Relaxed structures: monolayer PtTe2 on In(001)

The learned potential PET-MAD placed the sheet on the contact. DFT then relaxed the sheet and the contact's outer planes.

The sheet on a slab of the contact (In84Pt16Te32), relaxed in r2SCAN+rVV10:
132
Lattice="-11.8758 6.8565 0 -13.8551 -10.2847 0 0 0 27.3116" pbc="T T F"
In -12.724 -8.326 6.959
In -16.683 -6.04 6.959
In -13.572 -5.224 6.959
In -10.462 -4.408 6.959
In -20.641 -3.755 6.959
In -7.352 -3.591 6.959
In -17.531 -2.939 6.959
In -4.241 -2.775 6.959
In -14.421 -2.122 6.959
In -11.31 -1.306 6.959
In -21.49 -0.653 6.959
In -8.2 -0.49 6.959
In -18.379 0.163 6.959
In -5.09 0.326 6.959
In -15.269 0.979 6.959
In -1.979 1.143 6.959
In -12.159 1.796 6.959
In -9.048 2.612 6.959
In -5.938 3.428 6.959
In -13.007 4.897 6.959
In -9.897 5.714 6.959
In -14.703 -7.183 9.44
In -11.593 -6.367 9.44
In -8.483 -5.551 9.44
In -18.662 -4.897 9.44
In -15.552 -4.081 9.44
In -12.441 -3.265 9.44
In -22.62 -2.612 9.44
In -9.331 -2.449 9.44
In -19.51 -1.796 9.44
In -6.221 -1.632 9.44
In -16.4 -0.98 9.44
In -3.11 -0.816 9.44
In -13.29 -0.163 9.44
In 0 0 9.44
In -10.179 0.653 9.44
In -7.069 1.469 9.44
In -17.248 2.122 9.44
In -3.959 2.286 9.44
In -14.138 2.938 9.44
In -11.028 3.755 9.44
In -7.917 4.571 9.44
In -12.724 -8.326 11.908
In -16.683 -6.04 11.908
In -13.572 -5.224 11.908
In -10.462 -4.408 11.908
In -20.641 -3.755 11.908
In -7.352 -3.591 11.908
In -17.531 -2.939 11.908
In -4.241 -2.775 11.908
In -14.421 -2.122 11.908
In -11.31 -1.306 11.908
In -21.49 -0.653 11.908
In -8.2 -0.49 11.908
In -18.379 0.163 11.908
In -5.09 0.326 11.908
In -15.269 0.979 11.908
In -1.979 1.143 11.908
In -12.159 1.796 11.908
In -9.048 2.612 11.908
In -5.938 3.428 11.908
In -13.007 4.897 11.908
In -9.897 5.714 11.908
In -13.859 -10.255 14.44
In -14.671 -7.148 14.422
In -8.457 -5.566 14.436
In -15.528 -4.091 14.438
In -22.633 -2.611 14.433
In -19.556 -1.849 14.444
In -6.175 -1.66 14.429
In -3.092 -0.822 14.419
In -13.312 -0.158 14.427
In -17.256 2.081 14.42
In -3.919 2.259 14.429
In -14.162 2.933 14.437
In -11.047 3.765 14.419
In -11.575 -6.306 14.457
In -18.696 -4.944 14.463
In -12.421 -3.203 14.456
In -9.312 -2.397 14.465
In -16.451 -1.023 14.452
In -10.215 0.69 14.502
In -7.085 1.462 14.46
In -7.964 4.558 14.491
Te -9.035 2.515 17.449
Te -14.959 -7.79 17.52
Te -11.005 -7.774 17.474
Te -16.944 -4.354 17.463
Te -12.988 -4.356 17.473
Te -20.906 -4.341 17.456
Te -9.018 -4.342 17.467
Te -18.913 -0.91 17.486
Te -14.964 -0.916 17.479
Te -11.012 -0.914 17.451
Te -7.037 -0.919 17.48
Te -16.927 2.512 17.533
Te -12.984 2.514 17.507
Te -5.063 2.5 17.477
Te -11.007 5.937 17.503
Te -3.074 -0.927 17.552
Pt -16.942 -6.631 18.892
Pt -12.98 -6.64 18.904
Pt -9.025 -6.634 18.887
Pt -22.877 -3.207 18.898
Pt -18.919 -3.199 18.882
Pt -14.961 -3.204 18.886
Pt -11.009 -3.206 18.877
Pt -7.047 -3.204 18.899
Pt -16.932 0.223 18.914
Pt -12.979 0.223 18.901
Pt -9.032 0.227 18.873
Pt -5.067 0.225 18.908
Pt -1.096 0.216 18.939
Pt -14.948 3.645 18.944
Pt -10.998 3.65 18.911
Pt -7.051 3.658 18.874
Te -12.965 -8.92 20.334
Te -18.925 -5.481 20.291
Te -14.961 -5.481 20.307
Te -11.001 -5.489 20.301
Te -20.897 -2.066 20.3
Te -16.937 -2.068 20.308
Te -12.978 -2.065 20.299
Te -9.038 -2.058 20.29
Te -5.078 -2.061 20.335
Te -18.931 1.361 20.314
Te -14.949 1.351 20.342
Te -10.992 1.358 20.307
Te -7.061 1.376 20.29
Te -3.092 1.38 20.33
Te -9.012 4.791 20.307
Te -12.963 4.785 20.357

The sheet on a slab of the contact (In105Pt16Te32), relaxed in r2SCAN+rVV10:
153
Lattice="-11.8758 6.8565 0 -13.8551 -10.2847 0 0 0 29.8035" pbc="T T F"
In -14.703 -7.183 7.045
In -11.593 -6.367 7.045
In -8.483 -5.551 7.045
In -18.662 -4.897 7.045
In -15.552 -4.081 7.045
In -12.441 -3.265 7.045
In -22.62 -2.612 7.045
In -9.331 -2.449 7.045
In -19.51 -1.796 7.045
In -6.221 -1.632 7.045
In -16.4 -0.98 7.045
In -3.11 -0.816 7.045
In -13.29 -0.163 7.045
In 0 0 7.045
In -10.179 0.653 7.045
In -7.069 1.469 7.045
In -17.248 2.122 7.045
In -3.959 2.286 7.045
In -14.138 2.938 7.045
In -11.028 3.755 7.045
In -7.917 4.571 7.045
In -12.724 -8.326 9.493
In -16.683 -6.04 9.493
In -13.572 -5.224 9.493
In -10.462 -4.408 9.493
In -20.641 -3.755 9.493
In -7.352 -3.591 9.493
In -17.531 -2.939 9.493
In -4.241 -2.775 9.493
In -14.421 -2.122 9.493
In -11.31 -1.306 9.493
In -21.49 -0.653 9.493
In -8.2 -0.49 9.493
In -18.379 0.163 9.493
In -5.09 0.326 9.493
In -15.269 0.979 9.493
In -1.979 1.143 9.493
In -12.159 1.796 9.493
In -9.048 2.612 9.493
In -5.938 3.428 9.493
In -13.007 4.897 9.493
In -9.897 5.714 9.493
In -14.703 -7.183 11.943
In -11.593 -6.367 11.943
In -8.483 -5.551 11.943
In -18.662 -4.897 11.943
In -15.552 -4.081 11.943
In -12.441 -3.265 11.943
In -22.62 -2.612 11.943
In -9.331 -2.449 11.943
In -19.51 -1.796 11.943
In -6.221 -1.632 11.943
In -16.4 -0.98 11.943
In -3.11 -0.816 11.943
In -13.29 -0.163 11.943
In 0 0 11.943
In -10.179 0.653 11.943
In -7.069 1.469 11.943
In -17.248 2.122 11.943
In -3.959 2.286 11.943
In -14.138 2.938 11.943
In -11.028 3.755 11.943
In -7.917 4.571 11.943
In -12.724 -8.326 14.446
In -16.683 -6.04 14.446
In -13.572 -5.224 14.446
In -10.462 -4.408 14.446
In -20.641 -3.755 14.446
In -7.352 -3.591 14.446
In -17.531 -2.939 14.446
In -4.241 -2.775 14.446
In -14.421 -2.122 14.446
In -11.31 -1.306 14.446
In -21.49 -0.653 14.446
In -8.2 -0.49 14.446
In -18.379 0.163 14.446
In -5.09 0.326 14.446
In -15.269 0.979 14.446
In -1.979 1.143 14.446
In -12.159 1.796 14.446
In -9.048 2.612 14.446
In -5.938 3.428 14.446
In -13.007 4.897 14.446
In -9.897 5.714 14.446
In -14.631 -7.201 16.913
In -11.549 -6.285 16.928
In -25.72 -3.427 16.924
In -12.387 -3.24 16.92
In -22.628 -2.573 16.94
In -19.54 -1.817 16.92
In -3.052 -0.867 16.914
In -10.182 0.688 16.918
In -17.232 2.061 16.919
In -14.178 2.87 16.927
In -11.059 3.748 16.938
In -7.948 4.586 16.902
In -8.457 -5.478 16.966
In -18.733 -4.923 17.006
In -15.577 -4.144 16.974
In -9.294 -2.335 16.963
In -6.18 -1.587 16.979
In -16.479 -1.073 16.957
In -13.342 -0.214 16.961
In -7.092 1.53 17.011
In -3.949 2.273 16.967
Te -15.659 -7.015 19.92
Te -21.607 -3.572 19.934
Te -17.648 -3.563 19.876
Te -13.687 -3.587 19.892
Te -9.727 -3.586 19.9
Te -5.752 -3.557 19.896
Te -19.619 -0.139 19.899
Te -15.646 -0.13 19.907
Te -11.704 -0.141 19.903
Te -7.756 -0.138 19.877
Te -3.772 -0.14 19.923
Te -9.727 3.292 19.939
Te -5.782 3.295 19.876
Te -11.695 -7.022 19.965
Te -13.656 3.29 19.975
Te -11.682 6.701 20.008
Pt -13.682 -5.86 21.33
Pt -9.717 -5.869 21.342
Pt -17.65 -5.847 21.302
Pt -19.616 -2.428 21.327
Pt -15.658 -2.42 21.306
Pt -11.703 -2.432 21.31
Pt -7.751 -2.433 21.305
Pt -3.782 -2.426 21.335
Pt -17.636 1.003 21.311
Pt -13.666 1.001 21.35
Pt -9.721 0.997 21.332
Pt -5.778 1.004 21.304
Pt -7.74 4.426 21.349
Pt -23.56 -2.441 21.393
Pt -1.805 0.999 21.352
Pt -11.681 4.42 21.398
Te -19.607 -4.714 22.736
Te -15.67 -4.699 22.717
Te -11.7 -4.705 22.74
Te -7.738 -4.717 22.732
Te -17.633 -1.285 22.723
Te -13.674 -1.291 22.735
Te -9.72 -1.293 22.725
Te -5.783 -1.285 22.72
Te -15.668 2.136 22.746
Te -7.738 2.132 22.739
Te -3.806 2.157 22.723
Te -13.684 -8.131 22.778
Te -21.571 -1.292 22.778
Te -1.816 -1.287 22.783
Te -11.681 2.123 22.786
Te -9.693 5.555 22.811
